Relaxed surfaces of CaAu4Sn12 (Im-3)

Miller indices refer to the conventional cell with roughly a = 9.7 Å. A slab's termination, or an adsorbate's site, needn't be the most stable one. Unless it was free, the lattice is the bulk crystal's, which may come from another functional.

A (100) slab (12 Au, 3 Ca and 36 Sn atoms), relaxed in r2SCAN with the first 21 atoms held:
51
Lattice="9.6232 0 0 0 9.6232 0 0 0 29.4548" pbc="T T F"
Au 2.406 2.406 12.322
Au 7.217 2.406 12.322
Au 2.406 7.217 12.322
Au 7.217 7.217 12.322
Sn 3.354 0 13.249
Sn 6.27 0 13.249
Sn 4.812 3.333 13.269
Sn 4.812 6.29 13.269
Ca 0 0 14.727
Sn 1.479 3.354 14.727
Sn 8.144 3.354 14.727
Sn 1.479 6.27 14.727
Sn 8.144 6.27 14.727
Sn 3.354 0 16.206
Sn 6.27 0 16.206
Sn 4.812 3.333 16.185
Sn 4.812 6.29 16.185
Au 2.406 2.406 17.133
Au 7.217 2.406 17.133
Au 2.406 7.217 17.133
Au 7.217 7.217 17.133
Sn 0.012 4.812 7.291
Sn 0.467 1.535 8.511
Sn 0.467 8.088 8.511
Sn 2.63 4.812 8.593
Au 7.957 3.364 8.953
Au 7.957 6.259 8.953
Sn 3.232 2.029 9.697
Sn 3.232 7.594 9.697
Sn 6.221 1.468 9.86
Sn 6.221 8.155 9.86
Ca 5.382 4.812 10.227
Sn 1.589 4.812 11.34
Sn 0.017 1.452 11.408
Sn 0.017 8.171 11.408
Sn 8.354 4.812 11.451
Sn 0.017 1.452 18.046
Sn 8.354 4.812 18.004
Sn 0.017 8.171 18.046
Sn 1.589 4.812 18.115
Ca 5.382 4.812 19.228
Sn 6.221 1.468 19.595
Sn 6.221 8.155 19.595
Sn 3.232 2.029 19.758
Sn 3.232 7.594 19.758
Au 7.957 3.364 20.502
Au 7.957 6.259 20.502
Sn 0.467 1.535 20.944
Sn 2.63 4.812 20.862
Sn 0.467 8.088 20.944
Sn 0.012 4.812 22.164

A (100) slab (12 Au, 3 Ca and 36 Sn atoms), relaxed in r2SCAN with the first 17 atoms held:
51
Lattice="9.6232 0 0 0 9.6232 0 0 0 27.9968" pbc="T T F"
Sn 0 1.479 12.322
Sn 1.458 4.812 12.342
Sn 8.165 4.812 12.342
Sn 0 8.144 12.322
Au 2.406 2.406 13.269
Au 7.217 2.406 13.269
Au 2.406 7.217 13.269
Au 7.217 7.217 13.269
Sn 3.354 0 14.196
Sn 6.27 0 14.196
Sn 4.812 3.333 14.217
Sn 4.812 6.29 14.217
Ca 0 0 15.675
Sn 1.479 3.354 15.675
Sn 8.144 3.354 15.675
Sn 1.479 6.27 15.675
Sn 8.144 6.27 15.675
Sn 4.812 3.408 7.744
Sn 4.812 6.215 7.744
Sn 3.352 0 7.766
Sn 6.271 0 7.766
Au 2.423 2.422 8.525
Au 7.2 2.422 8.525
Au 2.423 7.201 8.525
Au 7.2 7.201 8.525
Sn 0 1.485 9.344
Sn 1.495 4.812 9.337
Sn 8.128 4.812 9.337
Sn 0 8.138 9.344
Sn 3.36 1.455 10.908
Sn 6.263 1.455 10.908
Sn 3.36 8.169 10.908
Sn 6.263 8.169 10.908
Ca 4.812 4.812 11.208
Sn 4.812 3.303 17.079
Sn 4.812 6.32 17.079
Sn 3.339 0 17.242
Sn 6.285 0 17.242
Au 2.411 2.447 18.103
Au 7.212 2.447 18.103
Au 2.411 7.176 18.103
Au 7.212 7.176 18.103
Sn 0 1.411 18.841
Sn 0 8.212 18.841
Sn 1.446 4.812 19.172
Sn 8.178 4.812 19.172
Ca 4.812 4.812 19.893
Sn 3.308 1.438 20.499
Sn 6.315 1.438 20.499
Sn 3.308 8.186 20.499
Sn 6.315 8.186 20.499

A (310) slab (16 Au, 4 Ca and 48 Sn atoms), relaxed in r2SCAN with the first 29 atoms held:
68
Lattice="9.6232 0 0 -4.8116 15.2156 0 0 0 26.2507" pbc="T T F"
Sn 4.812 6.692 10.791
Sn -3.333 13.233 10.995
Sn 3.333 13.233 10.995
Ca 4.812 3.043 11.133
Au -2.406 10.651 11.133
Au 2.406 10.651 11.133
Sn -1.479 8.069 11.271
Sn 1.479 8.069 11.271
Sn 0 14.61 11.475
Sn 1.458 4.446 11.601
Sn 8.165 4.446 11.601
Sn 4.812 9.459 11.713
Au 2.406 0 12.654
Au 7.217 0 12.654
Sn 4.812 5.757 13.596
Sn -1.458 10.77 13.708
Sn 1.458 10.77 13.708
Sn 0 0.606 13.834
Sn -1.479 7.147 14.038
Sn 1.479 7.147 14.038
Au 2.406 4.565 14.176
Au 7.217 4.565 14.176
Ca 4.812 12.172 14.176
Sn 3.333 1.983 14.314
Sn 6.29 1.983 14.314
Sn 4.812 8.523 14.518
Sn -1.458 13.575 14.644
Sn 1.458 13.575 14.644
Sn 0 3.372 14.756
Sn 0 12.151 7.389
Sn 0 2.386 7.708
Sn 3.374 8.098 7.885
Sn 6.249 8.098 7.885
Sn 3.401 3.901 8.112
Sn 6.222 3.901 8.112
Au 2.489 1.316 8.164
Au 7.134 1.316 8.164
Sn -3.33 13.978 8.182
Sn 3.33 13.978 8.182
Sn -2.643 11.022 8.379
Sn 2.643 11.022 8.379
Sn 0 15.083 8.436
Ca 0 8.7 8.466
Sn 0 5.129 8.623
Au 2.418 6.095 9.539
Au 7.206 6.095 9.539
Sn 0 11.884 10.403
Sn 1.447 1.646 10.696
Sn 8.177 1.646 10.696
Au -2.424 9.132 15.74
Au 2.424 9.132 15.74
Sn 0 0.183 16.894
Ca 0 6.399 16.914
Sn 0 10.059 16.936
Au 2.285 4.278 17.055
Au 7.338 4.278 17.055
Sn 3.259 1.537 17.178
Sn 6.364 1.537 17.178
Sn 3.358 6.777 17.205
Sn 6.265 6.777 17.205
Sn -3.366 11.431 17.235
Sn 3.366 11.431 17.235
Au -2.447 14.082 17.161
Au 2.447 14.082 17.161
Sn 0 12.965 17.608
Sn 0 2.957 17.817
Sn -2.248 9.11 18.702
Sn 2.248 9.11 18.702
